Relaxed structures from a DFT study of Ti on Si's site at the C core of the basal 90° Shockley partial in SiC (P63mc)

They can include metastable forms and reference structures, such as a clean host or a free molecule. Learned potentials proposed many of the starting structures, and made any amorphous part.

The defect in the dipole's cell (C448Si447Ti), relaxed in r2SCAN:
896
Lattice="19.5304 -20.1947 -1.4829 17.7455 20.1947 1.5496 0 0 12.3107" pbc="T T T"
C 7.007 -2.981 -0.084
Si 5.328 -2.256 -0.104
C 19.096 -17.971 -0.039
Si 20.893 -17.346 -0.041
C 20.979 -15.452 -0.015
C 15.688 -15.424 -0.017
Si 17.461 -14.801 -0.012
Si 22.772 -14.827 -0.009
C 17.498 -12.908 0.011
C 22.812 -12.921 0.019
Si 15.736 -12.275 0.013
Si 21.04 -12.286 0.018
Si 26.384 -12.309 0.041
C 10.429 -10.415 0.024
C 15.735 -10.396 0.033
C 21.051 -10.391 0.039
C 26.396 -10.393 0.05
Si 13.963 -9.778 0.034
Si 19.271 -9.76 0.04
Si 24.617 -9.746 0.048
C 8.648 -7.95 0.006
Si 10.42 -7.355 0.04
C 31.812 -5.317 0.026
Si 6.932 -4.853 -0.032
Si 28.179 -4.575 0.035
C 33.734 -2.812 -0.01
C 28.169 -2.601 0
Si 31.966 -2.15 -0.025
C 13.941 -7.899 0.053
C 19.25 -7.863 0.061
C 24.615 -7.829 0.064
C 29.973 -7.824 0.05
Si 15.696 -7.258 0.062
Si 21.022 -7.23 0.066
Si 26.399 -7.177 0.065
C 10.411 -5.506 0.065
C 15.645 -5.374 0.088
C 20.969 -5.339 0.089
C 26.383 -5.256 0.08
Si 12.138 -4.818 0.088
Si 17.393 -4.727 0.093
Si 22.738 -4.693 0.096
C 12.083 -2.932 0.137
C 17.279 -2.835 0.118
C 22.622 -2.799 0.126
Si 15.484 -2.218 0.128
Si 20.795 -2.187 0.121
Si 26.226 -2.075 0.132
C 20.58 -0.303 0.141
Si 18.775 0.323 0.132
Si 10.319 -2.407 0.161
C 15.261 -0.333 0.156
Si 13.435 0.281 0.201
Si 24.049 0.37 0.197
C 25.843 -0.22 0.302
C 9.892 -0.572 0.462
C 8.299 -0.561 1.103
C 29.62 -0.194 1.301
C 4.429 -2.881 1.444
Si 7.884 -2.393 1.443
Si 2.707 -2.217 1.447
C 2.918 -0.321 1.406
Si 4.742 0.289 1.359
Si 31.41 0.386 1.423
C 4.901 2.182 1.41
Si 6.733 2.761 1.419
Si 18.24 -17.333 1.503
C 23.652 -15.472 1.526
C 18.326 -15.441 1.524
Si 14.832 -14.776 1.526
Si 20.107 -14.812 1.528
C 14.856 -12.893 1.548
Si 7.766 -7.349 1.539
C 7.779 -5.493 1.522
C 30.998 -2.759 1.528
Si 34.667 -2.186 1.522
Si 29.208 -2.051 1.499
C 34.876 -0.292 1.485
Si 36.678 0.332 1.496
C 31.585 2.275 1.496
Si 33.358 2.882 1.509
Si 28.167 3.021 1.525
C 6.812 4.676 1.486
C 28.179 4.869 1.54
Si 29.948 5.452 1.538
C 8.63 7.231 1.546
C 12.208 9.781 1.549
Si 10.43 10.44 1.542
C 15.8 12.31 1.529
C 21.099 12.283 1.533
Si 17.584 12.931 1.526
Si 22.871 12.886 1.535
Si 12.242 12.975 1.527
C 17.642 14.824 1.504
C 22.907 14.762 1.51
Si 14.098 15.485 1.501
Si 19.432 15.451 1.499
C 19.55 17.348 1.466
Si 17.806 17.995 1.466
C 20.149 -12.913 1.552
C 25.486 -12.944 1.573
Si 13.091 -12.271 1.55
Si 18.382 -12.283 1.554
Si 23.71 -12.295 1.564
C 13.088 -10.405 1.568
C 18.388 -10.394 1.575
C 23.724 -10.389 1.582
Si 11.313 -9.805 1.566
Si 16.613 -9.764 1.576
Si 21.941 -9.754 1.582
Si 27.291 -9.746 1.592
C 11.302 -7.943 1.578
C 16.588 -7.875 1.597
C 21.927 -7.85 1.602
C 27.296 -7.818 1.6
Si 13.054 -7.297 1.594
Si 18.352 -7.243 1.603
Si 23.706 -7.209 1.607
Si 29.079 -7.17 1.588
C 13.019 -5.423 1.622
C 18.296 -5.355 1.627
C 23.665 -5.31 1.628
C 29.092 -5.235 1.576
Si 9.541 -4.915 1.605
Si 14.753 -4.752 1.632
Si 20.055 -4.714 1.633
Si 30.923 -4.66 1.562
Si 25.445 -4.645 1.631
C 10.568 2.071 1.594
C 21.253 2.23 1.648
C 26.432 2.39 1.639
Si 12.332 2.774 1.647
Si 17.709 2.838 1.642
Si 22.99 2.877 1.647
C 12.247 4.676 1.603
C 17.62 4.727 1.612
C 22.924 4.761 1.611
Si 8.619 5.3 1.552
Si 14.029 5.335 1.603
Si 19.384 5.366 1.608
Si 24.666 5.432 1.596
C 13.996 7.242 1.578
C 19.342 7.258 1.584
C 24.645 7.302 1.578
C 29.954 7.321 1.558
Si 12.208 7.868 1.569
Si 17.561 7.88 1.579
Si 22.871 7.895 1.58
Si 28.18 7.922 1.563
C 17.552 9.771 1.557
C 22.857 9.767 1.563
Si 15.777 10.408 1.55
Si 21.089 10.397 1.556
Si 26.398 10.381 1.566
C 9.555 -3.083 1.673
C 14.654 -2.859 1.665
C 19.936 -2.821 1.657
C 25.352 -2.745 1.669
Si 12.871 -2.261 1.685
Si 18.129 -2.201 1.658
Si 23.488 -2.157 1.67
C 17.925 -0.316 1.672
C 23.222 -0.279 1.722
Si 16.113 0.309 1.685
Si 21.422 0.338 1.684
C 15.949 2.202 1.652
C 12.586 -0.378 1.769
Si 10.721 0.182 1.894
Si 26.624 0.545 1.883
Si 7.446 0.189 2.743
Si 28.832 0.549 2.805
C 5.592 -0.379 2.872
C 7.541 2.061 2.938
C 19.097 -17.97 3.04
Si 20.894 -17.346 3.039
Si 6.932 -4.853 3.046
C 7.005 -2.979 2.995
Si 5.32 -2.264 2.973
C 32.235 -0.263 2.975
Si 2.065 0.319 2.955
Si 34.033 0.349 3.019
C 2.229 2.211 2.977
C 34.202 2.239 3.045
C 29.008 2.395 3.041
Si 4.04 2.824 2.969
Si 30.766 2.944 3.043
Si 5.926 5.333 3.027
C 14.974 14.841 3.043
C 20.286 14.805 3.043
Si 22.066 15.419 3.039
Si 16.776 15.465 3.039
C 16.892 17.362 3.012
C 20.98 -15.452 3.063
C 15.687 -15.424 3.061
Si 17.461 -14.801 3.066
Si 22.773 -14.827 3.069
C 17.498 -12.908 3.089
C 22.813 -12.921 3.097
Si 15.735 -12.275 3.09
Si 21.04 -12.286 3.096
Si 26.386 -12.311 3.121
C 10.429 -10.414 3.102
C 15.735 -10.396 3.11
C 21.051 -10.391 3.116
C 26.397 -10.394 3.128
Si 13.963 -9.778 3.111
Si 19.271 -9.76 3.118
Si 24.618 -9.747 3.125
C 8.648 -7.95 3.084
C 13.941 -7.899 3.13
C 19.25 -7.863 3.139
C 24.615 -7.83 3.142
C 29.973 -7.824 3.128
Si 10.42 -7.355 3.117
Si 15.697 -7.259 3.139
Si 21.022 -7.231 3.144
Si 26.399 -7.177 3.143
C 10.412 -5.506 3.142
C 31.812 -5.317 3.103
Si 28.179 -4.575 3.113
C 33.734 -2.812 3.068
C 28.169 -2.601 3.078
Si 31.966 -2.15 3.053
C 9.531 4.704 3.103
C 14.943 4.711 3.15
C 25.547 4.832 3.136
C 30.812 4.817 3.071
Si 11.33 5.305 3.131
Si 16.716 5.354 3.146
Si 22.034 5.382 3.146
Si 27.302 5.467 3.09
C 11.319 7.23 3.11
C 16.675 7.253 3.121
C 21.998 7.268 3.122
C 27.296 7.328 3.1
Si 9.531 7.864 3.092
Si 14.888 7.874 3.115
Si 20.222 7.884 3.119
Si 25.521 7.913 3.113
C 9.537 9.789 3.081
C 14.883 9.773 3.093
C 20.208 9.767 3.098
C 25.512 9.774 3.106
Si 13.106 10.418 3.086
Si 18.439 10.404 3.092
Si 23.738 10.386 3.099
C 13.127 12.33 3.069
C 18.457 12.299 3.069
C 23.739 12.259 3.079
Si 14.92 12.945 3.064
Si 20.233 12.917 3.068
C 15.646 -5.375 3.165
C 20.969 -5.339 3.167
C 26.383 -5.256 3.158
Si 12.138 -4.817 3.165
Si 17.394 -4.728 3.17
Si 22.738 -4.693 3.174
C 12.084 -2.931 3.215
C 17.281 -2.835 3.195
C 22.622 -2.799 3.204
Si 10.32 -2.4 3.239
Si 15.486 -2.22 3.206
Si 20.795 -2.187 3.199
Si 26.226 -2.075 3.21
C 15.264 -0.335 3.234
C 20.58 -0.304 3.219
Si 18.775 0.323 3.21
C 13.263 2.168 3.205
C 18.612 2.215 3.186
C 23.869 2.26 3.192
Ti 9.521 2.637 3.189
Si 15.034 2.818 3.187
Si 20.362 2.852 3.182
Si 25.572 2.971 3.176
C 20.28 4.738 3.152
Si 13.439 0.276 3.282
Si 24.049 0.37 3.275
C 25.843 -0.22 3.379
C 9.893 -0.555 3.55
C 8.303 -0.552 4.173
C 29.62 -0.195 4.379
Si 4.746 0.288 4.441
C 4.43 -2.88 4.526
Si 7.886 -2.389 4.52
Si 2.707 -2.216 4.527
C 2.921 -0.321 4.487
Si 31.41 0.386 4.5
C 4.912 2.181 4.508
Si 6.747 2.762 4.506
C 19.55 17.347 4.545
Si 17.807 17.994 4.545
C 18 19.89 4.518
Si 18.24 -17.333 4.581
C 23.652 -15.471 4.605
C 18.325 -15.441 4.601
Si 14.832 -14.776 4.603
Si 20.107 -14.812 4.606
C 14.856 -12.893 4.626
C 20.149 -12.913 4.63
Si 13.091 -12.271 4.628
Si 18.381 -12.282 4.631
Si 23.71 -12.295 4.642
C 13.088 -10.405 4.646
Si 11.313 -9.805 4.644
Si 7.767 -7.349 4.616
C 7.779 -5.493 4.599
Si 30.923 -4.66 4.639
C 30.998 -2.759 4.605
Si 34.667 -2.186 4.6
Si 29.208 -2.051 4.576
C 34.876 -0.292 4.563
Si 36.679 0.333 4.575
C 31.585 2.275 4.574
Si 33.358 2.882 4.586
Si 28.167 3.021 4.602
C 6.816 4.675 4.565
C 28.179 4.869 4.618
Si 8.624 5.295 4.636
Si 29.948 5.452 4.615
C 8.632 7.228 4.635
C 29.954 7.321 4.636
Si 12.208 7.868 4.647
Si 28.18 7.922 4.64
C 12.208 9.781 4.628
C 17.552 9.771 4.635
C 22.857 9.767 4.64
Si 10.43 10.439 4.62
Si 15.777 10.408 4.628
Si 21.089 10.397 4.634
Si 26.398 10.381 4.644
C 15.8 12.31 4.607
C 21.099 12.283 4.611
Si 17.584 12.931 4.604
Si 22.871 12.887 4.613
Si 12.242 12.975 4.605
C 17.642 14.824 4.582
C 22.906 14.763 4.588
Si 14.098 15.485 4.579
Si 19.432 15.45 4.577
C 25.486 -12.945 4.652
C 18.387 -10.394 4.652
C 23.724 -10.389 4.659
Si 16.613 -9.764 4.654
Si 21.941 -9.754 4.66
Si 27.291 -9.746 4.67
C 11.302 -7.944 4.656
C 16.588 -7.875 4.675
C 21.928 -7.85 4.68
C 27.296 -7.818 4.678
Si 13.054 -7.297 4.671
Si 18.352 -7.243 4.681
Si 23.706 -7.209 4.684
Si 29.079 -7.17 4.666
C 13.019 -5.423 4.699
C 18.296 -5.355 4.705
C 23.665 -5.31 4.706
C 29.092 -5.236 4.653
Si 9.541 -4.915 4.681
Si 14.754 -4.754 4.709
Si 20.055 -4.714 4.71
Si 25.445 -4.645 4.708
C 9.556 -3.082 4.747
C 14.657 -2.863 4.743
C 19.937 -2.821 4.735
C 25.352 -2.746 4.746
Si 18.129 -2.202 4.736
Si 23.488 -2.157 4.747
C 15.95 2.202 4.733
C 21.253 2.23 4.726
C 26.431 2.39 4.716
Si 12.344 2.764 4.748
Si 17.71 2.838 4.721
Si 22.99 2.877 4.724
C 12.246 4.67 4.683
C 17.621 4.727 4.69
C 22.924 4.761 4.689
Si 14.028 5.333 4.683
Si 19.384 5.366 4.686
Si 24.666 5.432 4.674
C 13.996 7.241 4.657
C 19.342 7.258 4.661
C 24.645 7.302 4.655
Si 17.562 7.88 4.657
Si 22.871 7.895 4.657
Si 12.876 -2.267 4.765
C 12.597 -0.39 4.849
C 17.926 -0.317 4.75
C 23.222 -0.279 4.8
Si 16.115 0.309 4.764
Si 21.422 0.338 4.762
C 10.614 2.034 4.837
Si 10.739 0.165 5.004
Si 26.624 0.545 4.961
Si 7.491 0.204 5.821
C 5.617 -0.361 5.949
Si 28.832 0.549 5.883
Si 2.066 0.32 6.034
C 7.69 2.103 6.029
C 19.097 -17.97 6.117
Si 20.893 -17.345 6.117
C 20.98 -15.451 6.141
C 15.687 -15.424 6.138
Si 17.46 -14.801 6.143
Si 22.773 -14.826 6.147
Si 6.933 -4.853 6.123
C 7.009 -2.98 6.072
C 33.734 -2.812 6.145
Si 5.33 -2.255 6.05
Si 31.966 -2.15 6.13
C 32.235 -0.263 6.053
Si 34.033 0.349 6.097
C 2.23 2.212 6.058
C 34.202 2.239 6.123
C 29.008 2.395 6.119
Si 4.042 2.826 6.053
Si 30.766 2.944 6.12
C 30.812 4.817 6.148
Si 5.927 5.332 6.106
C 13.127 12.329 6.147
C 18.457 12.299 6.147
Si 14.92 12.945 6.142
Si 20.233 12.917 6.145
C 14.974 14.841 6.121
C 20.286 14.806 6.121
Si 22.067 15.419 6.119
Si 16.777 15.465 6.116
C 16.892 17.362 6.09
C 17.498 -12.907 6.166
C 22.812 -12.921 6.175
Si 15.735 -12.275 6.168
Si 21.04 -12.286 6.173
Si 26.388 -12.315 6.198
C 10.429 -10.415 6.18
C 15.735 -10.396 6.188
C 21.051 -10.39 6.194
C 26.399 -10.396 6.205
Si 13.962 -9.778 6.189
Si 19.271 -9.76 6.196
Si 24.619 -9.748 6.203
C 8.648 -7.951 6.161
C 13.941 -7.899 6.208
C 19.25 -7.863 6.217
C 24.615 -7.83 6.219
C 29.973 -7.824 6.206
Si 10.42 -7.356 6.194
Si 15.696 -7.259 6.217
Si 21.022 -7.231 6.222
Si 26.399 -7.177 6.221
C 10.411 -5.506 6.219
C 15.646 -5.375 6.244
C 20.969 -5.339 6.244
C 26.383 -5.256 6.236
C 31.812 -5.316 6.181
Si 12.139 -4.82 6.243
Si 17.394 -4.728 6.248
Si 28.179 -4.575 6.191
C 28.169 -2.601 6.156
Si 9.563 2.686 6.234
C 9.532 4.623 6.192
C 14.944 4.711 6.229
C 20.28 4.738 6.23
C 25.547 4.832 6.214
Si 11.326 5.295 6.209
Si 16.716 5.355 6.224
Si 22.034 5.382 6.224
Si 27.302 5.467 6.168
C 11.312 7.22 6.186
C 16.675 7.253 6.199
C 21.998 7.268 6.2
C 27.296 7.328 6.177
Si 9.531 7.868 6.172
Si 14.888 7.873 6.193
Si 20.222 7.884 6.197
Si 25.521 7.913 6.19
C 9.538 9.791 6.16
C 14.883 9.773 6.171
C 20.208 9.768 6.176
C 25.512 9.774 6.184
Si 13.106 10.418 6.164
Si 18.439 10.404 6.17
Si 23.738 10.386 6.176
C 23.739 12.26 6.157
Si 22.738 -4.693 6.251
C 12.085 -2.936 6.293
C 17.281 -2.836 6.274
C 22.622 -2.799 6.282
Si 10.32 -2.413 6.32
Si 15.486 -2.22 6.284
Si 20.795 -2.187 6.277
Si 26.226 -2.075 6.288
C 15.266 -0.336 6.313
C 20.58 -0.304 6.297
Si 18.775 0.323 6.288
C 13.281 2.17 6.296
C 18.612 2.215 6.264
C 23.869 2.26 6.269
Si 15.041 2.82 6.272
Si 20.363 2.852 6.26
Si 25.572 2.971 6.253
Si 13.443 0.277 6.362
Si 24.049 0.37 6.352
C 25.843 -0.22 6.457
C 9.899 -0.584 6.622
C 8.31 -0.561 7.255
C 29.619 -0.194 7.457
Si 4.757 0.292 7.516
C 4.434 -2.876 7.602
Si 7.887 -2.393 7.598
Si 2.71 -2.214 7.604
C 2.928 -0.319 7.563
C 34.876 -0.292 7.641
Si 31.409 0.386 7.578
C 4.936 2.183 7.578
Si 6.778 2.769 7.585
C 6.82 4.677 7.643
C 19.55 17.348 7.623
Si 17.807 17.995 7.623
C 18.001 19.891 7.596
Si 18.239 -17.332 7.657
C 23.654 -15.471 7.681
C 18.325 -15.441 7.679
Si 14.832 -14.776 7.681
Si 20.106 -14.811 7.683
C 14.856 -12.893 7.703
C 20.149 -12.912 7.707
C 25.486 -12.945 7.728
Si 13.091 -12.271 7.706
Si 18.381 -12.282 7.709
Si 23.711 -12.294 7.719
C 13.088 -10.405 7.723
C 18.387 -10.393 7.73
C 23.724 -10.389 7.737
Si 11.313 -9.805 7.722
Si 16.613 -9.764 7.732
Si 21.941 -9.754 7.737
Si 27.291 -9.747 7.748
C 11.302 -7.944 7.733
Si 7.766 -7.351 7.694
Si 13.054 -7.297 7.75
Si 29.079 -7.17 7.744
C 7.778 -5.495 7.677
C 29.092 -5.235 7.731
Si 30.923 -4.659 7.717
C 30.997 -2.759 7.683
Si 34.667 -2.185 7.678
Si 29.208 -2.05 7.654
Si 36.679 0.333 7.652
C 31.584 2.275 7.651
Si 33.357 2.882 7.664
Si 28.167 3.021 7.68
C 28.179 4.869 7.696
Si 8.628 5.287 7.713
Si 29.948 5.452 7.693
C 8.636 7.219 7.708
C 13.994 7.239 7.734
C 19.342 7.258 7.739
C 24.645 7.302 7.733
C 29.954 7.321 7.714
Si 12.205 7.864 7.724
Si 17.561 7.88 7.735
Si 22.871 7.895 7.735
Si 28.18 7.922 7.718
C 12.207 9.778 7.705
C 17.552 9.771 7.712
C 22.857 9.767 7.718
Si 10.43 10.44 7.698
Si 15.777 10.408 7.706
Si 21.089 10.397 7.711
Si 26.398 10.381 7.721
C 15.8 12.31 7.684
C 21.099 12.283 7.689
Si 17.584 12.931 7.682
Si 22.871 12.886 7.69
Si 12.242 12.975 7.683
C 17.643 14.824 7.659
C 22.907 14.763 7.666
Si 14.098 15.485 7.656
Si 19.433 15.451 7.655
C 16.588 -7.875 7.753
C 21.928 -7.85 7.757
C 27.296 -7.818 7.756
Si 18.352 -7.243 7.759
Si 23.707 -7.209 7.762
C 13.019 -5.424 7.778
C 18.296 -5.355 7.783
C 23.665 -5.31 7.783
Si 9.54 -4.919 7.761
Si 14.753 -4.752 7.787
Si 20.055 -4.714 7.788
Si 25.445 -4.645 7.786
C 9.554 -3.091 7.828
C 14.653 -2.859 7.82
C 19.936 -2.821 7.813
C 25.352 -2.746 7.824
Si 12.869 -2.26 7.841
Si 18.129 -2.202 7.814
Si 23.488 -2.157 7.825
C 17.927 -0.317 7.829
Si 16.115 0.309 7.843
Si 21.422 0.338 7.839
C 10.516 2.084 7.825
C 15.954 2.202 7.814
C 21.254 2.23 7.803
C 26.432 2.39 7.794
Si 12.315 2.767 7.809
Si 17.712 2.838 7.801
Si 22.991 2.877 7.802
C 12.241 4.671 7.76
C 17.621 4.727 7.769
C 22.924 4.761 7.767
Si 14.026 5.331 7.759
Si 19.384 5.366 7.764
Si 24.666 5.432 7.752
C 12.582 -0.377 7.924
C 23.222 -0.279 7.877
Si 26.624 0.545 8.039
Si 10.708 0.183 8.057
Si 7.491 0.206 8.902
C 5.618 -0.36 9.028
Si 28.832 0.549 8.961
Si 5.33 -2.254 9.129
C 32.234 -0.263 9.13
Si 2.069 0.321 9.11
C 7.684 2.105 9.117
C 2.236 2.213 9.132
Si 4.052 2.826 9.125
C 19.096 -17.97 9.192
Si 20.892 -17.345 9.19
C 20.979 -15.451 9.217
C 15.687 -15.424 9.216
Si 17.46 -14.801 9.221
Si 22.772 -14.826 9.223
C 17.498 -12.907 9.244
Si 15.735 -12.275 9.246
C 8.648 -7.951 9.239
Si 6.933 -4.853 9.201
C 7.008 -2.98 9.15
C 33.733 -2.812 9.223
C 28.169 -2.601 9.233
Si 31.966 -2.15 9.208
Si 34.032 0.349 9.174
C 34.201 2.239 9.2
C 29.008 2.395 9.197
Si 30.766 2.944 9.198
C 30.812 4.817 9.226
Si 5.928 5.333 9.184
Si 27.302 5.467 9.246
Si 9.531 7.866 9.248
C 9.537 9.789 9.236
C 14.883 9.772 9.248
Si 13.106 10.417 9.241
Si 18.439 10.404 9.247
C 13.127 12.329 9.224
C 18.458 12.299 9.224
C 23.739 12.259 9.235
Si 14.92 12.945 9.22
Si 20.234 12.918 9.223
C 14.974 14.841 9.199
C 20.288 14.807 9.199
Si 22.068 15.421 9.196
Si 16.777 15.465 9.194
C 16.892 17.363 9.167
C 22.812 -12.92 9.251
Si 21.039 -12.286 9.251
Si 26.387 -12.313 9.275
C 10.429 -10.415 9.257
C 15.735 -10.396 9.266
C 21.051 -10.39 9.272
C 26.398 -10.395 9.283
Si 13.962 -9.778 9.267
Si 19.271 -9.759 9.273
Si 24.618 -9.747 9.281
C 13.941 -7.899 9.286
C 19.25 -7.863 9.294
C 24.615 -7.83 9.297
C 29.973 -7.824 9.283
Si 10.42 -7.356 9.272
Si 15.696 -7.258 9.295
Si 21.022 -7.23 9.3
Si 26.399 -7.177 9.298
C 10.412 -5.508 9.298
C 15.645 -5.374 9.321
C 20.969 -5.339 9.322
C 26.383 -5.256 9.313
C 31.812 -5.316 9.259
Si 12.139 -4.818 9.321
Si 17.393 -4.727 9.326
Si 22.738 -4.693 9.329
Si 28.179 -4.575 9.268
C 18.615 2.215 9.342
C 23.87 2.26 9.347
Si 9.544 2.694 9.301
Si 15.028 2.818 9.344
Si 20.364 2.852 9.338
Si 25.572 2.971 9.331
C 9.528 4.628 9.272
C 14.94 4.71 9.306
C 20.281 4.738 9.307
C 25.547 4.832 9.291
Si 11.323 5.296 9.288
Si 16.714 5.354 9.301
Si 22.034 5.382 9.301
C 11.311 7.22 9.265
C 16.674 7.252 9.276
C 21.998 7.268 9.278
C 27.296 7.328 9.255
Si 14.887 7.873 9.27
Si 20.222 7.884 9.275
Si 25.521 7.913 9.268
C 20.209 9.768 9.254
C 25.512 9.774 9.262
Si 23.738 10.386 9.254
C 12.083 -2.933 9.37
C 17.279 -2.835 9.351
C 22.622 -2.799 9.359
Si 10.319 -2.408 9.394
Si 15.483 -2.218 9.361
Si 20.795 -2.187 9.355
Si 26.226 -2.075 9.365
C 15.259 -0.333 9.39
C 20.581 -0.304 9.374
Si 13.431 0.279 9.437
Si 18.776 0.323 9.366
Si 24.049 0.37 9.43
C 13.252 2.171 9.362
C 25.843 -0.22 9.535
C 9.897 -0.574 9.693
C 8.307 -0.559 10.335
C 29.62 -0.195 10.534
C 2.926 -0.319 10.64
Si 4.754 0.292 10.594
Si 18.24 -17.333 10.735
C 4.434 -2.876 10.679
Si 7.887 -2.392 10.676
Si 2.709 -2.215 10.681
Si 29.208 -2.05 10.732
C 34.876 -0.292 10.718
Si 36.678 0.333 10.728
Si 31.409 0.386 10.656
C 4.931 2.184 10.656
C 31.584 2.275 10.729
Si 6.771 2.768 10.664
Si 33.357 2.882 10.742
C 6.817 4.677 10.722
C 17.643 14.824 10.737
C 22.907 14.763 10.744
Si 14.098 15.485 10.734
Si 19.433 15.451 10.732
C 19.551 17.349 10.7
Si 17.808 17.995 10.7
C 18.003 19.891 10.672
C 23.65 -15.47 10.757
C 18.325 -15.441 10.756
Si 14.832 -14.776 10.759
Si 20.107 -14.812 10.76
C 14.856 -12.893 10.781
C 20.149 -12.913 10.785
C 25.484 -12.943 10.805
Si 13.091 -12.271 10.783
Si 18.381 -12.282 10.787
Si 23.709 -12.294 10.796
C 13.088 -10.405 10.801
C 18.387 -10.393 10.807
C 23.723 -10.388 10.815
Si 11.313 -9.806 10.8
Si 16.613 -9.764 10.809
Si 21.941 -9.754 10.815
Si 27.29 -9.745 10.825
C 11.302 -7.944 10.812
C 16.588 -7.874 10.83
C 21.927 -7.85 10.835
C 27.296 -7.817 10.833
Si 7.766 -7.35 10.772
Si 13.054 -7.297 10.827
Si 18.352 -7.242 10.836
Si 23.706 -7.209 10.84
Si 29.079 -7.17 10.821
C 7.779 -5.495 10.755
C 29.092 -5.235 10.809
Si 9.541 -4.917 10.838
Si 30.923 -4.659 10.795
C 30.997 -2.759 10.761
Si 34.667 -2.185 10.755
Si 28.167 3.021 10.758
C 12.24 4.673 10.838
C 17.621 4.727 10.845
C 22.924 4.761 10.844
C 28.179 4.869 10.773
Si 8.625 5.291 10.79
Si 14.025 5.332 10.838
Si 19.384 5.366 10.841
Si 24.666 5.432 10.829
Si 29.948 5.452 10.771
C 8.635 7.222 10.785
C 13.994 7.24 10.812
C 19.342 7.258 10.817
C 24.645 7.302 10.811
C 29.954 7.321 10.791
Si 12.205 7.865 10.802
Si 17.561 7.88 10.812
Si 22.871 7.895 10.813
Si 28.18 7.922 10.796
C 12.207 9.779 10.782
C 17.552 9.771 10.79
C 22.857 9.766 10.796
Si 10.43 10.44 10.775
Si 15.777 10.408 10.783
Si 21.089 10.397 10.789
Si 26.398 10.381 10.799
C 15.8 12.31 10.762
C 21.1 12.283 10.767
Si 17.584 12.931 10.759
Si 22.871 12.887 10.768
Si 12.242 12.975 10.76
C 13.019 -5.423 10.855
C 18.295 -5.355 10.86
C 23.665 -5.31 10.861
Si 14.752 -4.751 10.865
Si 20.054 -4.714 10.866
Si 25.445 -4.645 10.864
C 9.555 -3.086 10.904
C 14.652 -2.858 10.898
C 19.936 -2.821 10.89
C 25.352 -2.746 10.902
Si 12.867 -2.259 10.919
Si 18.128 -2.201 10.891
Si 23.488 -2.157 10.903
C 17.925 -0.316 10.906
Si 16.113 0.309 10.919
Si 21.423 0.339 10.917
C 10.508 2.088 10.885
C 15.949 2.202 10.885
C 21.254 2.23 10.881
C 26.432 2.39 10.872
Si 12.309 2.77 10.886
Si 17.71 2.838 10.875
Si 22.991 2.877 10.88
C 12.578 -0.375 11.003
C 23.222 -0.279 10.955
Si 10.703 0.189 11.133
Si 26.624 0.545 11.116
Si 7.486 0.206 11.981
Si 28.832 0.549 12.038
C 5.613 -0.361 12.106
C 32.235 -0.263 12.208
Si 2.064 0.32 12.186
C 7.675 2.105 12.195
C 2.225 2.212 12.205
Si 4.034 2.826 12.196
C 16.892 17.363 12.244
Si 34.033 0.349 12.252
C 34.202 2.239 12.278
C 29.008 2.395 12.275
Si 30.766 2.944 12.276
C 9.526 4.633 12.348
C 30.812 4.817 12.304
Si 5.924 5.334 12.261
Si 27.302 5.467 12.323
C 11.311 7.223 12.344
C 27.296 7.328 12.333
Si 9.53 7.87 12.324
Si 14.888 7.874 12.347
Si 25.521 7.913 12.346
C 9.537 9.792 12.313
C 14.883 9.773 12.325
C 20.208 9.767 12.331
C 25.512 9.774 12.339
Si 13.106 10.418 12.318
Si 18.439 10.404 12.325
Si 23.738 10.386 12.332
C 13.127 12.33 12.301
C 18.457 12.299 12.302
C 23.739 12.259 12.312
Si 14.92 12.945 12.297
Si 20.234 12.918 12.301
C 14.974 14.841 12.276
C 20.287 14.807 12.276
Si 22.068 15.421 12.273
Si 16.777 15.465 12.271
C 13.266 2.174 12.431
C 18.612 2.215 12.418
C 23.87 2.26 12.425
Si 9.535 2.703 12.369
Si 15.035 2.82 12.417
Si 20.363 2.852 12.415
Si 25.572 2.971 12.409
C 14.943 4.712 12.382
C 20.28 4.738 12.385
C 25.547 4.832 12.369
Si 11.323 5.299 12.367
Si 16.716 5.355 12.378
Si 22.034 5.382 12.379
C 16.675 7.253 12.354
C 21.998 7.268 12.355
Si 20.222 7.884 12.352
C 18 19.89 13.749
